Relaxed structures from a DFT study of CH3CCHCCH2 adsorbed on Co/Si-terminated CoSi(100)

They can include metastable forms and reference structures, such as a clean host or a free molecule. Learned potentials proposed many of the starting structures, and made any amorphous part.

A slab (C5Co48H6Si48), relaxed in rev-vdW-DF2 with the first 48 atoms held:
107
Lattice="12.4992 0 0 -3.1248 9.3744 0 0 0 25" pbc="T T F"
Co 0 2.219 6
Co 6.25 2.219 6
Co 3.125 5.344 6
Co 9.374 5.344 6
Co 0 8.469 6
Co 6.25 8.469 6
Si 0.983 0 6.055
Si 7.232 0 6.055
Si 4.107 3.125 6.055
Si 10.357 3.125 6.055
Si 0.983 6.25 6.055
Si 7.232 6.25 6.055
Si 4.687 0.58 6.874
Si 10.937 0.58 6.874
Co 2.468 1.562 6.929
Co 8.718 1.562 6.929
Si 1.562 3.704 6.874
Si 7.812 3.704 6.874
Co -0.657 4.687 6.929
Co 5.593 4.687 6.929
Si -1.562 6.829 6.874
Si 4.687 6.829 6.874
Co 2.468 7.812 6.929
Co 8.718 7.812 6.929
Co 4.687 2.468 8.21
Co 10.937 2.468 8.21
Co 1.562 5.593 8.21
Co 7.812 5.593 8.21
Co -1.562 8.718 8.21
Co 4.687 8.718 8.21
Si 0.58 1.562 8.264
Si 6.829 1.562 8.264
Si 3.704 4.687 8.264
Si 9.954 4.687 8.264
Si 0.58 7.812 8.264
Si 6.829 7.812 8.264
Co 5.344 0 9.139
Co 11.594 0 9.139
Si 3.125 0.983 9.084
Si 9.374 0.983 9.084
Co 2.219 3.125 9.139
Co 8.469 3.125 9.139
Si 0 4.107 9.084
Si 6.25 4.107 9.084
Co -0.906 6.25 9.139
Co 5.344 6.25 9.139
Si 3.125 7.232 9.084
Si 9.374 7.232 9.084
Co 0 2.221 10.445
Co 6.262 2.221 10.423
Co 3.137 5.34 10.42
Co 9.376 5.334 10.406
Co 0.015 8.466 10.426
Co 6.274 8.477 10.423
Si 0.985 0.004 10.496
Si 7.238 0.013 10.487
Si 4.11 3.126 10.493
Si 10.356 3.1 10.522
Si 0.98 6.248 10.495
Si 7.23 6.255 10.472
Si 4.698 0.57 11.297
Si 10.952 0.573 11.309
Co 2.49 1.533 11.31
Si 1.586 3.69 11.291
Si 7.812 3.693 11.322
Co 5.609 4.667 11.312
Si -1.537 6.837 11.291
Si 4.69 6.815 11.296
Co 2.48 7.789 11.307
Co 8.741 7.785 11.294
Co 8.738 1.555 11.372
Co -0.635 4.638 11.373
Co 4.75 2.498 12.608
Co 1.61 5.609 12.6
Co 7.826 5.641 12.586
Co 4.726 8.715 12.573
Co -1.506 8.756 12.614
Co 10.969 2.453 12.73
Si 9.915 4.753 12.651
Si 6.873 1.59 12.802
Si 3.741 4.686 12.841
Si 6.853 7.792 12.834
Si 0.617 1.559 12.89
Si 0.612 7.785 12.887
Co 2.259 3.069 13.389
Co -0.955 6.193 13.408
Co 5.327 6.206 13.423
Si 9.462 7.207 13.442
Co 2.231 9.339 13.391
Co 8.492 9.297 13.392
Si 9.462 0.789 13.537
Si 3.244 0.94 13.461
Si 0.195 4.06 13.537
Si 6.335 4.101 13.491
Si 3.209 7.201 13.46
Co 8.482 3.188 13.559
C 10.414 3.332 14.455
C 8.727 1.65 15.044
C -1.074 4.35 14.956
H -1.478 5.415 15.098
C 9.468 2.798 15.379
H 6.908 0.536 15.467
C 7.696 1.104 15.992
H -0.678 4.091 15.954
H 9.298 3.323 16.331
H 7.214 1.905 16.574
H 8.172 0.399 16.696

A slab (C5Co48H6Si48), relaxed in rev-vdW-DF2 with the first 48 atoms held:
107
Lattice="12.4992 0 0 -3.1248 9.3744 0 0 0 25" pbc="T T F"
Co 0 2.219 6
Co 6.25 2.219 6
Co 3.125 5.344 6
Co 9.374 5.344 6
Co 0 8.469 6
Co 6.25 8.469 6
Si 0.983 0 6.055
Si 7.232 0 6.055
Si 4.107 3.125 6.055
Si 10.357 3.125 6.055
Si 0.983 6.25 6.055
Si 7.232 6.25 6.055
Si 4.687 0.58 6.874
Si 10.937 0.58 6.874
Co 2.468 1.562 6.929
Co 8.718 1.562 6.929
Si 1.562 3.704 6.874
Si 7.812 3.704 6.874
Co -0.657 4.687 6.929
Co 5.593 4.687 6.929
Si -1.562 6.829 6.874
Si 4.687 6.829 6.874
Co 2.468 7.812 6.929
Co 8.718 7.812 6.929
Co 4.687 2.468 8.21
Co 10.937 2.468 8.21
Co 1.562 5.593 8.21
Co 7.812 5.593 8.21
Co -1.562 8.718 8.21
Co 4.687 8.718 8.21
Si 0.58 1.562 8.264
Si 6.829 1.562 8.264
Si 3.704 4.687 8.264
Si 9.954 4.687 8.264
Si 0.58 7.812 8.264
Si 6.829 7.812 8.264
Co 5.344 0 9.139
Co 11.594 0 9.139
Si 3.125 0.983 9.084
Si 9.374 0.983 9.084
Co 2.219 3.125 9.139
Co 8.469 3.125 9.139
Si 0 4.107 9.084
Si 6.25 4.107 9.084
Co -0.906 6.25 9.139
Co 5.344 6.25 9.139
Si 3.125 7.232 9.084
Si 9.374 7.232 9.084
Co 0.013 2.213 10.422
Co 6.269 2.226 10.421
Co 3.143 5.34 10.428
Co 9.385 5.338 10.424
Co 0.009 8.464 10.423
Co 6.259 8.472 10.429
Si 0.981 0 10.492
Si 7.237 0.003 10.489
Si 4.112 3.123 10.485
Si 10.358 3.121 10.487
Si 0.987 6.248 10.49
Si 7.229 6.252 10.493
Si 4.694 0.557 11.3
Si 10.937 0.566 11.309
Co 2.483 1.534 11.309
Co 8.719 1.566 11.341
Si 1.566 3.693 11.301
Si 7.835 3.697 11.309
Co -0.631 4.658 11.299
Si -1.555 6.819 11.298
Si 4.703 6.818 11.329
Co 2.482 7.79 11.306
Co 8.733 7.789 11.307
Co 5.61 4.669 11.364
Co 4.718 2.448 12.589
Co 10.98 2.478 12.595
Co 1.616 5.626 12.614
Co 7.826 5.602 12.591
Co -1.523 8.736 12.608
Co 4.724 8.741 12.608
Si 0.604 1.542 12.845
Si 3.718 4.676 12.774
Si 9.983 4.666 12.793
Si 0.6 7.794 12.843
Si 6.835 7.784 12.822
Si 6.885 1.518 12.87
Co 2.21 3.075 13.402
Co -0.921 6.189 13.403
Co 2.206 9.319 13.422
Co 8.448 9.308 13.414
Si 3.203 0.938 13.475
Si 9.463 0.96 13.501
Co 8.49 3.107 13.529
Si 6.286 3.88 13.474
Si 0.095 4.069 13.466
Si 3.208 7.221 13.478
Si 9.47 7.179 13.46
Co 5.307 6.224 13.576
C 6.084 4.818 15.06
C 8.423 4.017 15.224
H 3.958 4.996 15.471
C 4.93 5.498 15.507
H 10.479 4.55 15.626
C 7.385 4.812 15.684
H 10.056 2.916 16.143
C 9.665 3.942 16.072
H 5.032 6.216 16.331
H 7.493 5.331 16.65
H 9.482 4.331 17.088

A slab (C5Co48H6Si48), relaxed in rev-vdW-DF2 with the first 48 atoms held:
107
Lattice="12.4992 0 0 -3.1248 9.3744 0 0 0 25" pbc="T T F"
Co 0 2.219 6
Co 6.25 2.219 6
Co 3.125 5.344 6
Co 9.374 5.344 6
Co 0 8.469 6
Co 6.25 8.469 6
Si 0.983 0 6.055
Si 7.232 0 6.055
Si 4.107 3.125 6.055
Si 10.357 3.125 6.055
Si 0.983 6.25 6.055
Si 7.232 6.25 6.055
Si 4.687 0.58 6.874
Si 10.937 0.58 6.874
Co 2.468 1.562 6.929
Co 8.718 1.562 6.929
Si 1.562 3.704 6.874
Si 7.812 3.704 6.874
Co -0.657 4.687 6.929
Co 5.593 4.687 6.929
Si -1.562 6.829 6.874
Si 4.687 6.829 6.874
Co 2.468 7.812 6.929
Co 8.718 7.812 6.929
Co 4.687 2.468 8.21
Co 10.937 2.468 8.21
Co 1.562 5.593 8.21
Co 7.812 5.593 8.21
Co -1.562 8.718 8.21
Co 4.687 8.718 8.21
Si 0.58 1.562 8.264
Si 6.829 1.562 8.264
Si 3.704 4.687 8.264
Si 9.954 4.687 8.264
Si 0.58 7.812 8.264
Si 6.829 7.812 8.264
Co 5.344 0 9.139
Co 11.594 0 9.139
Si 3.125 0.983 9.084
Si 9.374 0.983 9.084
Co 2.219 3.125 9.139
Co 8.469 3.125 9.139
Si 0 4.107 9.084
Si 6.25 4.107 9.084
Co -0.906 6.25 9.139
Co 5.344 6.25 9.139
Si 3.125 7.232 9.084
Si 9.374 7.232 9.084
Co 0.005 2.215 10.421
Co 6.272 2.24 10.405
Co 3.129 5.328 10.421
Co 9.39 5.333 10.417
Co 0.018 8.472 10.421
Co 6.265 8.505 10.421
Si 0.991 0.006 10.488
Si 7.232 0.052 10.507
Si 4.117 3.117 10.516
Si 10.334 3.109 10.525
Si 0.98 6.241 10.489
Si 7.236 6.248 10.463
Si 4.713 0.585 11.302
Si 10.956 0.581 11.289
Co 2.505 1.543 11.31
Si 1.565 3.69 11.301
Co -0.648 4.641 11.318
Co 5.595 4.671 11.319
Si -1.547 6.812 11.291
Si 4.666 6.839 11.257
Co 2.466 7.794 11.288
Co 8.745 7.78 11.279
Si 7.798 3.687 11.372
Co 8.677 1.58 11.489
Co 7.841 5.638 12.547
Co 10.964 2.451 12.646
Co 1.59 5.602 12.61
Co -1.498 8.734 12.591
Co 4.718 8.721 12.563
Co 4.794 2.477 12.667
Si 0.621 1.556 12.844
Si 9.98 4.682 12.829
Si 0.606 7.777 12.828
Si 6.869 7.797 12.789
Si 3.719 4.683 12.851
Si 6.895 1.529 13.205
Co 5.29 6.27 13.332
Co 8.554 9.285 13.346
Co 2.221 3.072 13.404
Co -0.906 6.184 13.399
Si 3.192 7.205 13.439
Si 9.487 7.168 13.431
Co 2.18 9.301 13.396
Si 3.22 0.952 13.466
Si 0.091 4.046 13.479
Si 9.591 0.795 13.576
Co 8.447 3.278 13.627
Si 6.189 4.176 13.561
C 7.79 1.786 14.91
C 7.198 4.156 15.142
C 8.74 0.697 15.283
H 7.067 6.319 15.417
H 5.165 9.085 15.458
C 7.773 2.978 15.649
C 7.34 5.411 15.973
H 9.413 0.979 16.109
H 8.367 5.536 16.354
H 8.352 3.031 16.584
H 6.662 5.336 16.842

A slab (C5Co48H6Si48), relaxed in rev-vdW-DF2 with the first 48 atoms held:
107
Lattice="12.4992 0 0 -3.1248 9.3744 0 0 0 25" pbc="T T F"
Co 0 2.219 6
Co 6.25 2.219 6
Co 3.125 5.344 6
Co 9.374 5.344 6
Co 0 8.469 6
Co 6.25 8.469 6
Si 0.983 0 6.055
Si 7.232 0 6.055
Si 4.107 3.125 6.055
Si 10.357 3.125 6.055
Si 0.983 6.25 6.055
Si 7.232 6.25 6.055
Si 4.687 0.58 6.874
Si 10.937 0.58 6.874
Co 2.468 1.562 6.929
Co 8.718 1.562 6.929
Si 1.562 3.704 6.874
Si 7.812 3.704 6.874
Co -0.657 4.687 6.929
Co 5.593 4.687 6.929
Si -1.562 6.829 6.874
Si 4.687 6.829 6.874
Co 2.468 7.812 6.929
Co 8.718 7.812 6.929
Co 4.687 2.468 8.21
Co 10.937 2.468 8.21
Co 1.562 5.593 8.21
Co 7.812 5.593 8.21
Co -1.562 8.718 8.21
Co 4.687 8.718 8.21
Si 0.58 1.562 8.264
Si 6.829 1.562 8.264
Si 3.704 4.687 8.264
Si 9.954 4.687 8.264
Si 0.58 7.812 8.264
Si 6.829 7.812 8.264
Co 5.344 0 9.139
Co 11.594 0 9.139
Si 3.125 0.983 9.084
Si 9.374 0.983 9.084
Co 2.219 3.125 9.139
Co 8.469 3.125 9.139
Si 0 4.107 9.084
Si 6.25 4.107 9.084
Co -0.906 6.25 9.139
Co 5.344 6.25 9.139
Si 3.125 7.232 9.084
Si 9.374 7.232 9.084
Co 0.011 2.215 10.422
Co 6.267 2.222 10.422
Co 3.141 5.343 10.409
Co 9.39 5.34 10.427
Co 0.011 8.484 10.43
Co 6.261 8.462 10.427
Si 0.982 0.007 10.504
Si 4.113 3.12 10.482
Si 10.36 3.117 10.499
Si 0.982 6.262 10.474
Si 7.234 6.252 10.49
Si 4.109 9.364 10.496
Si 4.691 0.571 11.307
Si 10.945 0.565 11.306
Co 8.74 1.526 11.31
Co 2.469 1.574 11.341
Si 1.565 3.7 11.301
Si 7.832 3.683 11.307
Co -0.644 4.662 11.306
Co 5.624 4.661 11.32
Si -1.558 6.822 11.305
Si 4.695 6.798 11.342
Co 2.476 7.791 11.317
Co 8.732 7.784 11.313
Co 4.746 2.478 12.592
Co 11.006 2.483 12.626
Co 1.596 5.625 12.555
Co 7.858 5.601 12.602
Co -1.515 8.736 12.619
Co 4.699 8.69 12.601
Si 3.73 4.657 12.723
Si 9.987 4.67 12.848
Si 6.879 1.525 12.861
Si 0.64 1.556 12.885
Si 0.607 7.805 12.862
Si 6.841 7.754 12.869
Co 8.488 3.052 13.404
Co -0.906 6.196 13.414
Co 8.459 9.319 13.402
Co 2.197 9.351 13.412
Si 9.464 0.908 13.466
Si 3.215 0.975 13.494
Co 2.28 3.145 13.531
Si 6.377 4.015 13.486
Si 0.102 4.094 13.455
Co 5.373 6.061 13.504
Si 9.464 7.193 13.474
Si 3.098 7.22 13.595
C 3.917 6.18 14.98
C 2.616 3.922 15.274
C 5.159 6.696 15.446
H 5.352 7.772 15.443
C 3.278 5.044 15.671
H 0.993 2.793 16.194
H 5.703 6.132 16.212
H 2.576 2.035 16.351
C 2.062 3.01 16.352
H 3.384 5.157 16.763
H 2.175 3.462 17.353

A slab (C5Co48H6Si48), relaxed in rev-vdW-DF2 with the first 48 atoms held:
107
Lattice="12.4992 0 0 -3.1248 9.3744 0 0 0 25" pbc="T T F"
Co 0 2.219 6
Co 6.25 2.219 6
Co 3.125 5.344 6
Co 9.374 5.344 6
Co 0 8.469 6
Co 6.25 8.469 6
Si 0.983 0 6.055
Si 7.232 0 6.055
Si 4.107 3.125 6.055
Si 10.357 3.125 6.055
Si 0.983 6.25 6.055
Si 7.232 6.25 6.055
Si 4.687 0.58 6.874
Si 10.937 0.58 6.874
Co 2.468 1.562 6.929
Co 8.718 1.562 6.929
Si 1.562 3.704 6.874
Si 7.812 3.704 6.874
Co -0.657 4.687 6.929
Co 5.593 4.687 6.929
Si -1.562 6.829 6.874
Si 4.687 6.829 6.874
Co 2.468 7.812 6.929
Co 8.718 7.812 6.929
Co 4.687 2.468 8.21
Co 10.937 2.468 8.21
Co 1.562 5.593 8.21
Co 7.812 5.593 8.21
Co -1.562 8.718 8.21
Co 4.687 8.718 8.21
Si 0.58 1.562 8.264
Si 6.829 1.562 8.264
Si 3.704 4.687 8.264
Si 9.954 4.687 8.264
Si 0.58 7.812 8.264
Si 6.829 7.812 8.264
Co 5.344 0 9.139
Co 11.594 0 9.139
Si 3.125 0.983 9.084
Si 9.374 0.983 9.084
Co 2.219 3.125 9.139
Co 8.469 3.125 9.139
Si 0 4.107 9.084
Si 6.25 4.107 9.084
Co -0.906 6.25 9.139
Co 5.344 6.25 9.139
Si 3.125 7.232 9.084
Si 9.374 7.232 9.084
Co 0.022 2.208 10.419
Co 6.256 2.224 10.425
Co 3.139 5.341 10.425
Co 9.384 5.34 10.413
Co -0.001 8.465 10.428
Co 6.261 8.485 10.421
Si 7.229 0.012 10.484
Si 4.107 3.125 10.499
Si 10.367 3.114 10.477
Si 0.986 6.256 10.491
Si 7.225 6.255 10.494
Si -2.152 9.36 10.523
Si 4.69 0.562 11.304
Si 10.948 0.574 11.306
Co 2.484 1.527 11.321
Co 8.726 1.56 11.323
Si 1.578 3.689 11.303
Si 7.819 3.67 11.301
Co -0.604 4.653 11.275
Si -1.573 6.819 11.309
Si 4.691 6.833 11.292
Co 2.478 7.792 11.311
Co 5.607 4.667 11.365
Co 8.721 7.768 11.367
Co 4.726 2.463 12.615
Co 11.003 2.486 12.592
Co 7.814 5.513 12.588
Co 1.615 5.625 12.608
Co 4.716 8.767 12.589
Si 10.037 4.667 12.685
Co -1.542 8.703 12.653
Si 3.738 4.709 12.815
Si 6.826 7.906 12.791
Si 0.627 1.541 12.882
Si 6.892 1.557 12.873
Si 0.597 7.792 12.862
Co 2.23 3.085 13.399
Co -0.923 6.175 13.383
Co 2.213 9.326 13.412
Co 8.444 9.344 13.409
Si 3.205 0.935 13.478
Si 9.466 1.008 13.51
Co 8.506 3.176 13.495
Si 0.106 4.071 13.465
Co 5.397 6.292 13.455
Si 3.234 7.217 13.473
Si 6.256 3.927 13.557
Si 9.376 7.121 13.688
C 8.188 5.861 14.591
C 8.737 4.554 15.035
C 5.84 5.04 15.015
C 6.782 6.116 15.046
H 9.822 4.552 15.225
H 3.952 4.253 15.75
H 6.629 6.941 15.759
H 8.185 4.094 15.868
C 4.83 4.817 16.105
H 4.479 5.773 16.528
H 5.285 4.234 16.925
